Relaxed structures from a DFT study of Sn at the Σ7 (321)[-111] symmetric tilt grain boundary in fcc Au

They can include metastable forms and reference structures, such as a clean host or a free molecule. Learned potentials proposed many of the starting structures, and made any amorphous part.

A periodic cell (Au131Sn), relaxed in r2SCAN with the first 18 atoms held:
132
Lattice="9.5251 -4.4549 0 2.3813 8.9099 0 0 0 24.8377" pbc="T T T"
Au 8.779 -3.311 0.603
Au 6.398 1.144 0.603
Au 4.017 5.599 0.603
Au 6.603 -1.615 1.002
Au 4.222 2.84 1.002
Au 11.365 2.84 1.002
Au 4.09 -0.271 1.448
Au 1.708 4.184 1.448
Au 8.852 4.184 1.448
Au 7.662 -0.271 23.39
Au 5.28 4.184 23.39
Au 2.899 8.639 23.39
Au 10.175 -1.615 23.836
Au 7.794 2.84 23.836
Au 5.412 7.295 23.836
Au 2.826 1.144 24.235
Au 9.97 1.144 24.235
Au 7.588 5.599 24.235
Au 1.786 1.4 2.002
Au 8.929 1.401 2.003
Au 6.548 5.857 2.004
Au 8.94 -1.385 2.649
Au 6.559 3.071 2.648
Au 4.178 7.527 2.646
Au 6.563 0.181 3.244
Au 4.183 4.636 3.245
Au 11.325 4.638 3.241
Au 6.562 -2.714 3.681
Au 4.18 1.741 3.679
Au 1.798 6.194 3.678
Au 4.196 -1.112 4.247
Au 1.814 3.344 4.246
Au 8.954 3.343 4.249
Au 1.826 0.504 4.818
Au 8.97 0.503 4.822
Au 6.589 4.957 4.824
Au 8.951 -2.363 5.401
Au 6.566 2.085 5.397
Au 4.189 6.546 5.393
Au 6.581 -0.782 5.94
Au 4.198 3.673 5.94
Au 11.34 3.674 5.933
Au 4.199 0.818 6.449
Au 1.821 5.281 6.45
Au 8.967 5.277 6.455
Au 1.825 2.406 6.988
Au 8.973 2.408 6.99
Au 6.589 6.858 6.99
Au 1.804 -0.465 7.571
Au 8.96 -0.457 7.582
Au 6.576 3.986 7.577
Au 8.968 -3.3 8.148
Au 6.591 1.152 8.146
Au 4.207 5.612 8.138
Au 6.599 -1.701 8.705
Au 4.225 2.735 8.697
Au 11.368 2.756 8.732
Au 4.212 -0.162 9.144
Au 1.857 4.302 9.152
Au 8.977 4.319 9.153
Au 1.844 1.423 9.739
Au 6.596 5.876 9.744
Au 8.992 1.457 9.751
Au 8.98 -1.32 10.401
Au 6.601 3.096 10.409
Au 4.213 7.557 10.41
Au 6.684 0.313 10.935
Au 4.3 4.763 10.932
Au 9.063 -4.069 10.954
Au 6.537 -2.796 11.384
Au 4.188 1.624 11.375
Sn 1.715 6 11.528
Au 4.371 -1.115 11.806
Au 2.021 3.283 11.839
Au 9.144 3.374 11.821
Au 7.871 -1.1 13.017
Au 5.496 3.351 13.012
Au 3.102 7.805 12.993
Au 0.528 1.657 13.43
Au 7.694 1.674 13.407
Au 5.304 6.121 13.402
Au 3.049 0.306 13.827
Au 7.811 4.767 13.844
Au 10.184 0.262 13.909
Au 5.353 -1.371 14.43
Au 2.989 3.068 14.471
Au 10.104 3.082 14.471
Au 5.355 1.411 15.05
Au 7.727 -3.038 15.064
Au 2.977 5.873 15.075
Au 0.592 -0.151 15.657
Au 7.736 -0.138 15.661
Au 5.361 4.316 15.655
Au 10.116 -1.72 16.128
Au 7.734 2.75 16.11
Au 5.362 7.206 16.095
Au 2.973 1.13 16.679
Au 10.117 1.142 16.698
Au 7.733 5.596 16.675
Au 5.347 -0.469 17.247
Au 2.967 3.984 17.261
Au 10.106 3.992 17.266
Au 7.743 -2.049 17.824
Au 5.365 2.403 17.815
Au 2.986 6.861 17.827
Au 0.601 0.817 18.373
Au 7.741 0.821 18.371
Au 5.364 5.276 18.366
Au 2.981 -0.789 18.887
Au 10.12 -0.786 18.898
Au 7.738 3.671 18.892
Au 5.354 -2.369 19.434
Au 2.974 2.084 19.435
Au 10.117 2.089 19.442
Au 5.376 0.503 20.001
Au 2.998 4.959 20.005
Au 10.139 4.962 20.009
Au 7.747 -1.108 20.58
Au 5.366 3.344 20.575
Au 2.988 7.8 20.58
Au 0.597 1.738 21.153
Au 7.738 1.739 21.153
Au 5.36 6.192 21.153
Au 2.985 0.18 21.592
Au 10.127 0.181 21.595
Au 7.746 4.635 21.594
Au 5.362 -1.379 22.189
Au 2.982 3.075 22.19
Au 10.127 3.076 22.192
Au 7.739 -3.048 22.832
Au 5.358 1.406 22.831
Au 2.977 5.86 22.831

A periodic cell (Au131Sn), relaxed in r2SCAN with the first 18 atoms held:
132
Lattice="9.5251 -4.4549 0 2.3813 8.9099 0 0 0 24.8377" pbc="T T T"
Au 8.779 -3.311 0.603
Au 6.398 1.144 0.603
Au 4.017 5.599 0.603
Au 6.603 -1.615 1.002
Au 4.222 2.84 1.002
Au 11.365 2.84 1.002
Au 4.09 -0.271 1.448
Au 1.708 4.184 1.448
Au 8.852 4.184 1.448
Au 7.662 -0.271 23.39
Au 5.28 4.184 23.39
Au 2.899 8.639 23.39
Au 10.175 -1.615 23.836
Au 7.794 2.84 23.836
Au 5.412 7.295 23.836
Au 2.826 1.144 24.235
Au 9.97 1.144 24.235
Au 7.588 5.599 24.235
Au 1.785 1.403 2.003
Au 8.924 1.402 2.003
Au 6.547 5.856 2.001
Au 8.936 -1.382 2.644
Au 6.557 3.071 2.65
Au 4.175 7.527 2.647
Au 6.554 0.182 3.245
Au 4.18 4.637 3.245
Au 11.321 4.636 3.242
Au 6.554 -2.714 3.679
Au 4.174 1.743 3.682
Au 1.792 6.196 3.671
Au 4.186 -1.111 4.246
Au 1.804 3.346 4.246
Au 8.95 3.344 4.252
Au 1.816 0.507 4.82
Au 8.957 0.507 4.818
Au 6.581 4.961 4.824
Au 8.936 -2.364 5.39
Au 6.56 2.091 5.403
Au 4.18 6.548 5.394
Au 6.561 -0.782 5.939
Au 4.189 3.679 5.941
Au 11.33 3.676 5.936
Au 1.812 5.288 6.438
Au 4.189 0.825 6.452
Au 8.95 5.277 6.457
Au 1.813 2.407 6.983
Au 8.963 2.405 7
Au 6.57 6.863 6.99
Au 1.796 -0.46 7.574
Au 8.931 -0.463 7.562
Au 6.566 3.988 7.581
Au 8.953 -3.303 8.138
Au 6.566 1.151 8.15
Au 4.193 5.612 8.151
Au 6.582 -1.709 8.705
Au 4.213 2.758 8.703
Au 11.353 2.761 8.719
Au 1.806 4.315 9.119
Au 4.199 -0.147 9.15
Au 8.971 4.303 9.16
Au 8.957 1.429 9.748
Au 6.603 5.884 9.735
Au 1.813 1.441 9.753
Au 8.961 -1.356 10.396
Au 6.614 3.101 10.426
Au 4.217 7.572 10.404
Au 6.664 0.307 10.941
Au 9.054 -4.138 10.953
Au 4.339 4.803 10.967
Au 6.536 -2.821 11.396
Au 4.162 1.64 11.383
Au 1.79 6.066 11.39
Au 4.369 -1.116 11.808
Au 9.174 3.334 11.818
Sn 2.036 3.355 11.833
Au 7.886 -1.106 13.006
Au 5.501 3.338 13.031
Au 3.124 7.793 13.017
Au 0.552 1.656 13.406
Au 7.704 1.664 13.392
Au 5.326 6.119 13.428
Au 7.83 4.741 13.836
Au 3.066 0.278 13.864
Au 10.202 0.299 13.875
Au 5.368 -1.395 14.43
Au 10.136 3.077 14.445
Au 2.995 3.056 14.497
Au 7.743 -3.044 15.054
Au 5.375 1.391 15.056
Au 2.993 5.862 15.074
Au 0.605 -0.145 15.661
Au 7.752 -0.148 15.65
Au 5.376 4.302 15.668
Au 10.12 -1.716 16.129
Au 7.754 2.738 16.098
Au 5.369 7.193 16.119
Au 2.985 1.125 16.694
Au 10.131 1.138 16.689
Au 7.748 5.583 16.673
Au 5.36 -0.482 17.249
Au 2.974 3.984 17.271
Au 10.12 3.983 17.251
Au 7.754 -2.058 17.82
Au 5.381 2.393 17.819
Au 2.995 6.858 17.829
Au 0.607 0.815 18.377
Au 7.754 0.813 18.363
Au 5.376 5.265 18.374
Au 2.989 -0.793 18.896
Au 10.128 -0.789 18.901
Au 7.752 3.661 18.888
Au 5.364 -2.375 19.435
Au 2.984 2.083 19.439
Au 10.125 2.085 19.439
Au 5.386 0.498 20.002
Au 3.004 4.958 20.009
Au 10.145 4.956 20.004
Au 7.753 -1.112 20.577
Au 5.375 3.339 20.577
Au 2.993 7.798 20.583
Au 0.6 1.737 21.155
Au 7.746 1.735 21.152
Au 5.365 6.188 21.155
Au 2.99 0.179 21.593
Au 10.133 0.18 21.596
Au 7.751 4.632 21.593
Au 5.366 -1.381 22.19
Au 2.986 3.073 22.191
Au 10.128 3.076 22.192
Au 7.741 -3.048 22.831
Au 5.36 1.406 22.83
Au 2.978 5.86 22.832

A periodic cell (Au131Sn), relaxed in r2SCAN with the first 18 atoms held:
132
Lattice="9.5251 -4.4549 0 2.3813 8.9099 0 0 0 24.8377" pbc="T T T"
Au 8.779 -3.311 0.603
Au 6.398 1.144 0.603
Au 4.017 5.599 0.603
Au 6.603 -1.615 1.002
Au 4.222 2.84 1.002
Au 11.365 2.84 1.002
Au 4.09 -0.271 1.448
Au 1.708 4.184 1.448
Au 8.852 4.184 1.448
Au 7.662 -0.271 23.39
Au 5.28 4.184 23.39
Au 2.899 8.639 23.39
Au 10.175 -1.615 23.836
Au 7.794 2.84 23.836
Au 5.412 7.295 23.836
Au 2.826 1.144 24.235
Au 9.97 1.144 24.235
Au 7.588 5.599 24.235
Au 1.785 1.403 2.005
Au 8.931 1.404 2.005
Au 6.547 5.858 2.004
Au 8.94 -1.383 2.645
Au 6.557 3.074 2.646
Au 4.174 7.53 2.645
Au 6.561 0.183 3.24
Au 4.178 4.639 3.244
Au 11.322 4.635 3.245
Au 6.557 -2.715 3.678
Au 4.176 1.742 3.679
Au 1.796 6.196 3.685
Au 4.188 -1.112 4.24
Au 1.808 3.344 4.25
Au 8.952 3.343 4.251
Au 1.818 0.504 4.824
Au 8.964 0.503 4.819
Au 6.579 4.96 4.826
Au 8.943 -2.368 5.393
Au 6.559 2.088 5.391
Au 4.181 6.545 5.399
Au 6.565 -0.783 5.927
Au 4.184 3.672 5.938
Au 11.331 3.672 5.948
Au 4.189 0.822 6.45
Au 1.815 5.281 6.458
Au 8.952 5.277 6.451
Au 1.816 2.406 6.994
Au 8.955 2.399 6.993
Au 6.575 6.868 6.986
Au 1.799 -0.466 7.578
Au 8.934 -0.468 7.564
Au 6.551 3.979 7.569
Au 8.953 -3.303 8.146
Au 6.563 1.141 8.137
Au 4.189 5.592 8.164
Au 6.582 -1.706 8.694
Au 4.192 2.743 8.735
Au 11.337 2.758 8.724
Au 1.791 4.314 9.146
Au 8.955 4.303 9.14
Au 4.207 -0.141 9.161
Au 8.938 1.42 9.741
Au 1.807 1.452 9.75
Au 6.581 5.873 9.73
Au 8.957 -1.359 10.399
Au 6.556 3.074 10.387
Au 4.209 7.617 10.395
Au 9.029 -4.141 10.958
Au 6.651 0.298 10.958
Sn 4.273 4.88 11.101
Au 6.54 -2.801 11.367
Au 4.126 1.588 11.446
Au 1.696 6.121 11.42
Au 4.364 -1.155 11.822
Au 1.987 3.366 11.801
Au 9.065 3.362 11.792
Au 7.9 -1.127 13.012
Au 5.54 3.347 13.02
Au 3.144 7.796 13.01
Au 7.704 1.638 13.406
Au 0.575 1.656 13.394
Au 5.353 6.138 13.52
Au 3.072 0.283 13.868
Au 10.203 0.284 13.872
Au 7.853 4.76 13.868
Au 5.392 -1.372 14.449
Au 2.989 3.067 14.43
Au 10.137 3.069 14.401
Au 7.769 -3.056 15.056
Au 5.368 1.411 15.062
Au 2.977 5.865 15.078
Au 0.609 -0.151 15.653
Au 7.752 -0.149 15.656
Au 5.359 4.29 15.688
Au 10.135 -1.713 16.101
Au 7.757 2.747 16.096
Au 5.371 7.212 16.162
Au 2.985 1.146 16.686
Au 10.124 1.142 16.679
Au 7.75 5.592 16.68
Au 10.119 3.98 17.243
Au 5.362 -0.469 17.261
Au 2.964 3.985 17.26
Au 7.759 -2.058 17.815
Au 5.375 2.396 17.83
Au 2.988 6.859 17.832
Au 0.606 0.817 18.363
Au 7.752 0.817 18.364
Au 5.369 5.272 18.38
Au 2.986 -0.78 18.908
Au 10.125 -0.788 18.89
Au 7.75 3.668 18.886
Au 5.364 -2.372 19.437
Au 2.977 2.089 19.441
Au 10.121 2.085 19.435
Au 5.384 0.504 20.008
Au 2.999 4.958 20.009
Au 10.147 4.955 19.999
Au 7.752 -1.112 20.575
Au 5.374 3.345 20.58
Au 2.99 7.8 20.582
Au 7.745 1.739 21.15
Au 0.599 1.737 21.151
Au 5.364 6.192 21.157
Au 2.989 0.183 21.598
Au 10.128 0.179 21.593
Au 7.753 4.635 21.593
Au 5.366 -1.379 22.192
Au 2.984 3.076 22.192
Au 10.128 3.077 22.191
Au 7.742 -3.047 22.829
Au 5.362 1.409 22.831
Au 2.976 5.861 22.833

A periodic cell (Au131Sn), relaxed in r2SCAN with the first 18 atoms held:
132
Lattice="9.5251 -4.4549 0 2.3813 8.9099 0 0 0 24.8377" pbc="T T T"
Au 8.779 -3.311 0.603
Au 6.398 1.144 0.603
Au 4.017 5.599 0.603
Au 6.603 -1.615 1.002
Au 4.222 2.84 1.002
Au 11.365 2.84 1.002
Au 4.09 -0.271 1.448
Au 1.708 4.184 1.448
Au 8.852 4.184 1.448
Au 7.662 -0.271 23.39
Au 5.28 4.184 23.39
Au 2.899 8.639 23.39
Au 10.175 -1.615 23.836
Au 7.794 2.84 23.836
Au 5.412 7.295 23.836
Au 2.826 1.144 24.235
Au 9.97 1.144 24.235
Au 7.588 5.599 24.235
Au 1.787 1.403 2.004
Au 8.926 1.401 1.999
Au 6.548 5.856 2.002
Au 8.94 -1.384 2.647
Au 4.178 7.526 2.643
Au 6.559 3.069 2.651
Au 6.562 0.178 3.244
Au 4.182 4.631 3.244
Au 11.329 4.636 3.243
Au 6.562 -2.718 3.679
Au 4.18 1.735 3.682
Au 1.8 6.191 3.672
Au 4.191 -1.118 4.245
Au 8.957 3.34 4.244
Au 1.812 3.34 4.252
Au 1.826 0.499 4.822
Au 8.97 0.505 4.817
Au 6.586 4.952 4.819
Au 8.949 -2.372 5.394
Au 6.569 2.078 5.404
Au 4.178 6.537 5.388
Au 6.575 -0.793 5.938
Au 4.199 3.661 5.94
Au 11.341 3.662 5.933
Au 4.197 0.81 6.456
Au 1.819 5.264 6.452
Au 8.957 5.267 6.45
Au 1.824 2.392 6.998
Au 8.975 2.402 6.994
Au 6.581 6.85 6.98
Au 1.807 -0.482 7.578
Au 8.948 -0.475 7.568
Au 6.576 3.977 7.576
Au 8.958 -3.319 8.14
Au 6.583 1.142 8.149
Au 4.212 5.596 8.133
Au 6.597 -1.726 8.727
Au 4.23 2.729 8.71
Au 11.37 2.73 8.707
Au 4.224 -0.174 9.151
Au 1.863 4.291 9.152
Au 8.969 4.294 9.16
Au 8.992 1.417 9.741
Au 6.583 5.888 9.735
Au 1.858 1.38 9.75
Au 6.619 3.124 10.422
Au 4.225 7.529 10.436
Sn 8.994 -1.358 10.498
Au 9.043 -4.161 10.917
Au 4.307 4.744 10.93
Au 6.665 0.358 10.953
Au 6.467 -2.899 11.44
Au 4.168 1.642 11.387
Au 1.823 6.074 11.4
Au 4.39 -1.102 11.818
Au 2.018 3.324 11.83
Au 9.171 3.284 11.828
Au 7.806 -1.115 13.03
Au 5.488 3.35 13.024
Au 3.092 7.842 13.026
Au 7.677 1.666 13.429
Au 5.283 6.128 13.38
Au 0.534 1.693 13.462
Au 3.043 0.312 13.832
Au 10.174 0.281 13.849
Au 7.807 4.734 13.851
Au 5.32 -1.391 14.453
Au 2.974 3.079 14.46
Au 10.114 3.065 14.46
Au 2.958 5.866 15.041
Au 7.713 -3.047 15.07
Au 5.34 1.407 15.06
Au 0.577 -0.14 15.674
Au 7.719 -0.143 15.671
Au 5.346 4.324 15.652
Au 10.104 -1.699 16.135
Au 7.725 2.753 16.112
Au 5.333 7.206 16.093
Au 2.959 1.139 16.68
Au 10.107 1.141 16.682
Au 7.72 5.596 16.683
Au 5.328 -0.469 17.255
Au 2.959 3.989 17.255
Au 10.094 3.987 17.265
Au 7.731 -2.05 17.828
Au 5.356 2.404 17.816
Au 2.975 6.854 17.817
Au 0.589 0.818 18.377
Au 7.736 0.823 18.372
Au 5.354 5.274 18.364
Au 2.967 -0.787 18.886
Au 10.115 -0.784 18.898
Au 7.728 3.669 18.895
Au 5.344 -2.367 19.437
Au 2.967 2.086 19.435
Au 10.111 2.088 19.439
Au 5.37 0.506 20.002
Au 2.991 4.957 20.003
Au 10.13 4.961 20.009
Au 7.743 -1.109 20.579
Au 5.361 3.345 20.576
Au 2.979 7.799 20.576
Au 0.592 1.739 21.156
Au 7.736 1.738 21.155
Au 5.352 6.193 21.151
Au 2.979 0.18 21.591
Au 10.126 0.182 21.595
Au 7.739 4.637 21.594
Au 5.36 -1.377 22.191
Au 2.982 3.077 22.192
Au 10.124 3.078 22.192
Au 7.737 -3.047 22.832
Au 5.356 1.406 22.833
Au 2.976 5.862 22.83

A periodic cell (Au131Sn), relaxed in r2SCAN with the first 18 atoms held:
132
Lattice="9.5251 -4.4549 0 2.3813 8.9099 0 0 0 24.8377" pbc="T T T"
Au 8.779 -3.311 0.603
Au 6.398 1.144 0.603
Au 4.017 5.599 0.603
Au 6.603 -1.615 1.002
Au 4.222 2.84 1.002
Au 11.365 2.84 1.002
Au 4.09 -0.271 1.448
Au 1.708 4.184 1.448
Au 8.852 4.184 1.448
Au 7.662 -0.271 23.39
Au 5.28 4.184 23.39
Au 2.899 8.639 23.39
Au 10.175 -1.615 23.836
Au 7.794 2.84 23.836
Au 5.412 7.295 23.836
Au 2.826 1.144 24.235
Au 9.97 1.144 24.235
Au 7.588 5.599 24.235
Au 1.786 1.399 2.001
Au 8.931 1.403 2.005
Au 6.55 5.856 2.004
Au 8.941 -1.384 2.647
Au 6.562 3.069 2.65
Au 4.179 7.523 2.648
Au 6.568 0.18 3.245
Au 4.188 4.631 3.246
Au 11.326 4.628 3.239
Au 6.566 -2.721 3.678
Au 4.183 1.735 3.678
Au 1.804 6.191 3.683
Au 4.199 -1.118 4.245
Au 1.818 3.338 4.245
Au 8.961 3.335 4.26
Au 1.824 0.499 4.815
Au 8.978 0.503 4.825
Au 6.596 4.952 4.827
Au 8.956 -2.378 5.386
Au 6.584 2.085 5.399
Au 4.198 6.539 5.397
Au 6.583 -0.794 5.934
Au 4.207 3.662 5.941
Au 11.345 3.662 5.939
Au 4.206 0.813 6.442
Au 1.837 5.264 6.454
Au 8.974 5.264 6.454
Au 1.834 2.392 6.991
Au 8.988 2.382 7.04
Au 6.599 6.853 6.995
Au 1.829 -0.47 7.568
Au 8.961 -0.487 7.572
Au 6.578 3.993 7.582
Au 8.972 -3.306 8.143
Au 6.581 1.15 8.137
Au 4.215 5.599 8.149
Au 6.592 -1.7 8.712
Au 4.227 2.73 8.707
Au 11.398 2.756 8.709
Au 4.212 -0.154 9.156
Au 1.859 4.28 9.154
Au 8.982 4.327 9.158
Au 1.829 1.414 9.748
Sn 8.969 1.393 9.837
Au 6.592 5.892 9.757
Au 8.975 -1.394 10.435
Au 6.564 3.136 10.421
Au 4.231 7.558 10.426
Au 9.061 -4.157 10.948
Au 6.65 0.333 10.971
Au 4.285 4.782 10.957
Au 6.539 -2.809 11.401
Au 4.149 1.639 11.395
Au 1.803 6.096 11.408
Au 4.374 -1.11 11.824
Au 2.003 3.336 11.818
Au 9.14 3.36 11.83
Au 7.867 -1.09 13.032
Au 5.488 3.352 13.025
Au 3.122 7.826 13.031
Au 0.539 1.682 13.414
Au 7.695 1.687 13.442
Au 5.299 6.122 13.407
Au 3.058 0.321 13.842
Au 10.203 0.306 13.848
Au 7.81 4.768 13.849
Au 5.354 -1.369 14.444
Au 2.975 3.088 14.447
Au 10.124 3.084 14.449
Au 7.733 -3.039 15.06
Au 5.354 1.422 15.066
Au 2.974 5.877 15.063
Au 0.595 -0.127 15.664
Au 7.736 -0.133 15.669
Au 5.359 4.325 15.662
Au 10.118 -1.693 16.108
Au 7.74 2.764 16.121
Au 5.358 7.216 16.098
Au 2.972 1.149 16.678
Au 10.118 1.149 16.681
Au 7.737 5.607 16.68
Au 5.343 -0.46 17.255
Au 2.966 3.993 17.256
Au 10.11 3.993 17.258
Au 7.746 -2.046 17.82
Au 5.366 2.411 17.822
Au 2.988 6.864 17.819
Au 0.601 0.827 18.369
Au 7.744 0.827 18.372
Au 5.364 5.282 18.367
Au 2.977 -0.781 18.888
Au 10.12 -0.78 18.889
Au 7.742 3.677 18.894
Au 5.355 -2.363 19.436
Au 2.973 2.09 19.436
Au 10.119 2.091 19.437
Au 5.376 0.507 20.004
Au 2.997 4.963 20.003
Au 10.14 4.964 20.005
Au 7.749 -1.107 20.577
Au 5.368 3.349 20.577
Au 2.987 7.803 20.576
Au 0.596 1.741 21.152
Au 7.741 1.741 21.153
Au 5.36 6.196 21.151
Au 2.984 0.182 21.593
Au 10.13 0.182 21.593
Au 7.748 4.638 21.594
Au 5.364 -1.377 22.191
Au 2.983 3.077 22.19
Au 10.127 3.077 22.191
Au 7.74 -3.047 22.83
Au 5.357 1.407 22.83
Au 2.977 5.862 22.83

A periodic cell (Au131Sn), relaxed in r2SCAN with the first 18 atoms held:
132
Lattice="9.5251 -4.4549 0 2.3813 8.9099 0 0 0 24.8377" pbc="T T T"
Au 8.779 -3.311 0.603
Au 6.398 1.144 0.603
Au 4.017 5.599 0.603
Au 6.603 -1.615 1.002
Au 4.222 2.84 1.002
Au 11.365 2.84 1.002
Au 4.09 -0.271 1.448
Au 1.708 4.184 1.448
Au 8.852 4.184 1.448
Au 7.662 -0.271 23.39
Au 5.28 4.184 23.39
Au 2.899 8.639 23.39
Au 10.175 -1.615 23.836
Au 7.794 2.84 23.836
Au 5.412 7.295 23.836
Au 2.826 1.144 24.235
Au 9.97 1.144 24.235
Au 7.588 5.599 24.235
Au 1.786 1.404 2.003
Au 8.928 1.402 2.006
Au 6.549 5.857 2.004
Au 8.942 -1.384 2.647
Au 4.179 7.527 2.642
Au 6.56 3.07 2.651
Au 6.564 0.176 3.245
Au 4.186 4.637 3.244
Au 11.328 4.636 3.246
Au 6.562 -2.718 3.678
Au 4.182 1.735 3.677
Au 1.802 6.195 3.672
Au 4.191 -1.116 4.246
Au 1.817 3.341 4.247
Au 8.959 3.339 4.253
Au 1.825 0.5 4.819
Au 8.972 0.501 4.823
Au 6.591 4.954 4.825
Au 8.95 -2.367 5.399
Au 6.569 2.079 5.401
Au 4.189 6.54 5.397
Au 6.575 -0.79 5.936
Au 4.204 3.663 5.935
Au 11.34 3.674 5.944
Au 1.819 5.285 6.445
Au 4.197 0.809 6.453
Au 8.961 5.274 6.457
Au 1.832 2.395 6.998
Au 8.961 2.411 7.001
Au 6.58 6.848 6.994
Au 1.802 -0.475 7.575
Au 8.946 -0.465 7.583
Au 6.562 3.979 7.583
Au 6.571 1.139 8.143
Au 8.948 -3.294 8.152
Au 4.188 5.599 8.162
Au 6.576 -1.71 8.708
Au 4.213 2.734 8.733
Au 11.345 2.785 8.739
Au 4.197 -0.16 9.157
Sn 1.808 4.317 9.199
Au 8.953 4.311 9.162
Au 6.581 5.878 9.746
Au 1.809 1.391 9.768
Au 8.93 1.434 9.768
Au 8.93 -1.375 10.432
Au 6.573 3.099 10.425
Au 4.205 7.545 10.42
Au 9.031 -4.15 10.97
Au 6.639 0.306 10.952
Au 4.319 4.797 11.012
Au 6.514 -2.808 11.406
Au 4.149 1.628 11.405
Au 1.746 6.107 11.447
Au 4.347 -1.123 11.819
Au 2.006 3.339 11.831
Au 9.103 3.357 11.815
Au 7.869 -1.101 13.026
Au 5.496 3.329 13.041
Au 3.148 7.813 13.028
Au 0.535 1.667 13.405
Au 7.693 1.66 13.413
Au 5.315 6.109 13.437
Au 3.067 0.318 13.854
Au 10.196 0.295 13.858
Au 7.814 4.748 13.864
Au 5.357 -1.379 14.437
Au 10.132 3.078 14.425
Au 2.978 3.083 14.456
Au 7.735 -3.046 15.058
Au 5.363 1.407 15.078
Au 2.971 5.87 15.066
Au 0.594 -0.137 15.662
Au 7.74 -0.142 15.664
Au 5.36 4.311 15.678
Au 10.119 -1.705 16.104
Au 7.748 2.751 16.108
Au 5.359 7.21 16.109
Au 2.973 1.142 16.684
Au 10.118 1.144 16.679
Au 7.739 5.598 16.681
Au 5.347 -0.472 17.258
Au 2.964 3.988 17.26
Au 10.11 3.985 17.251
Au 7.75 -2.054 17.819
Au 5.369 2.402 17.827
Au 2.987 6.859 17.821
Au 0.601 0.82 18.368
Au 7.746 0.82 18.368
Au 5.365 5.276 18.375
Au 2.977 -0.785 18.892
Au 10.121 -0.786 18.888
Au 7.744 3.668 18.891
Au 5.357 -2.37 19.436
Au 2.973 2.087 19.437
Au 10.119 2.086 19.434
Au 5.377 0.503 20.007
Au 2.997 4.958 20.006
Au 10.141 4.958 20.003
Au 7.75 -1.11 20.577
Au 5.37 3.345 20.58
Au 2.988 7.799 20.578
Au 0.596 1.739 21.151
Au 7.741 1.737 21.153
Au 5.361 6.192 21.155
Au 2.983 0.181 21.594
Au 10.129 0.181 21.592
Au 7.75 4.635 21.594
Au 5.364 -1.379 22.191
Au 2.983 3.075 22.19
Au 10.128 3.076 22.189
Au 7.74 -3.047 22.83
Au 5.357 1.406 22.833
Au 2.976 5.861 22.831

A slab (Au131Sn), relaxed in r2SCAN with the first 18 atoms held:
132
Lattice="9.5251 -4.4549 0 2.3813 8.9099 0 0 0 36.47" pbc="T T F"
Au 7.639 -0.264 16.785
Au 5.258 4.191 16.785
Au 2.877 8.646 16.785
Au 10.143 -1.607 17.227
Au 7.762 2.848 17.227
Au 5.381 7.303 17.227
Au 2.788 1.154 17.635
Au 9.932 1.154 17.635
Au 7.551 5.609 17.635
Au 8.763 -3.309 18.842
Au 6.381 1.146 18.842
Au 4 5.601 18.842
Au 6.585 -1.618 19.24
Au 4.204 2.837 19.24
Au 11.348 2.837 19.24
Au 4.077 -0.269 19.674
Au 1.695 4.186 19.674
Au 8.839 4.186 19.674
Au 7.942 -1.029 6.513
Au 5.562 3.425 6.514
Au 3.18 7.879 6.511
Au 0.701 1.764 6.872
Au 7.846 1.765 6.87
Au 5.465 6.221 6.869
Au 3.117 0.185 7.27
Au 10.261 0.186 7.268
Au 7.882 4.641 7.264
Au 5.443 -1.447 7.709
Au 3.062 3.007 7.707
Au 10.206 3.008 7.705
Au 7.754 -3.107 8.353
Au 5.373 1.347 8.352
Au 2.991 5.803 8.352
Au 0.571 -0.125 9.11
Au 7.714 -0.125 9.113
Au 5.333 4.331 9.111
Au 10.114 -1.699 9.567
Au 7.733 2.756 9.566
Au 5.352 7.211 9.567
Au 2.982 1.166 10.072
Au 10.125 1.166 10.071
Au 7.745 5.621 10.07
Au 5.325 -0.452 10.63
Au 2.943 4.003 10.628
Au 10.087 4.003 10.628
Au 7.731 -2.06 11.201
Au 5.35 2.394 11.198
Au 2.969 6.849 11.197
Au 0.595 0.819 11.78
Au 7.739 0.819 11.782
Au 5.358 5.274 11.781
Au 2.968 -0.776 12.302
Au 10.112 -0.776 12.303
Au 7.73 3.679 12.301
Au 5.348 -2.352 12.825
Au 2.966 2.102 12.825
Au 10.111 2.102 12.826
Au 5.362 0.513 13.398
Au 2.981 4.968 13.396
Au 10.124 4.967 13.396
Au 7.734 -1.111 13.972
Au 5.355 3.344 13.971
Au 2.971 7.799 13.97
Au 0.579 1.741 14.545
Au 7.723 1.741 14.546
Au 5.342 6.196 14.545
Au 2.966 0.193 14.99
Au 10.113 0.193 14.991
Au 7.73 4.649 14.991
Au 5.343 -1.372 15.586
Au 2.963 3.082 15.582
Au 10.106 3.083 15.586
Au 7.714 -3.045 16.235
Au 5.33 1.411 16.237
Au 2.951 5.866 16.237
Au 8.912 1.409 20.248
Au 1.77 1.412 20.253
Au 6.536 5.867 20.252
Au 8.925 -1.374 20.89
Au 6.542 3.082 20.885
Au 4.16 7.536 20.883
Au 6.545 0.187 21.483
Au 4.164 4.642 21.48
Au 11.307 4.64 21.481
Au 6.544 -2.716 21.926
Au 4.162 1.739 21.925
Au 1.779 6.193 21.916
Au 4.164 -1.109 22.498
Au 1.787 3.349 22.501
Au 8.931 3.341 22.498
Au 1.796 0.508 23.074
Au 8.943 0.511 23.08
Au 6.556 4.963 23.078
Au 4.16 6.549 23.648
Au 8.922 -2.36 23.65
Au 6.549 2.098 23.651
Au 6.542 -0.78 24.171
Au 4.163 3.674 24.169
Au 11.307 3.67 24.171
Au 4.173 0.817 24.69
Au 1.797 5.267 24.704
Au 8.928 5.265 24.688
Au 1.778 2.388 25.269
Au 8.933 2.39 25.279
Au 6.547 6.843 25.272
Au 1.755 -0.451 25.846
Au 8.923 -0.453 25.846
Au 6.523 3.997 25.854
Au 8.944 -3.291 26.404
Au 6.565 1.159 26.41
Au 4.18 5.615 26.402
Au 6.568 -1.693 26.895
Au 4.172 2.746 26.897
Au 11.324 2.742 26.907
Au 4.149 -0.129 27.347
Au 1.788 4.281 27.423
Au 8.922 4.342 27.362
Au 8.976 1.363 28.096
Au 6.576 5.805 28.13
Au 1.833 1.402 28.153
Au 4.282 7.482 28.748
Au 9.078 -1.422 28.82
Au 6.666 3.018 28.779
Au 6.738 0.195 29.212
Au 4.279 4.622 29.185
Au 11.488 4.64 29.19
Au 6.695 -2.673 29.581
Au 4.303 1.782 29.619
Au 1.918 6.213 29.615
Au 4.405 -1.005 29.944
Au 9.176 3.427 29.958
Sn 1.999 3.417 30.245
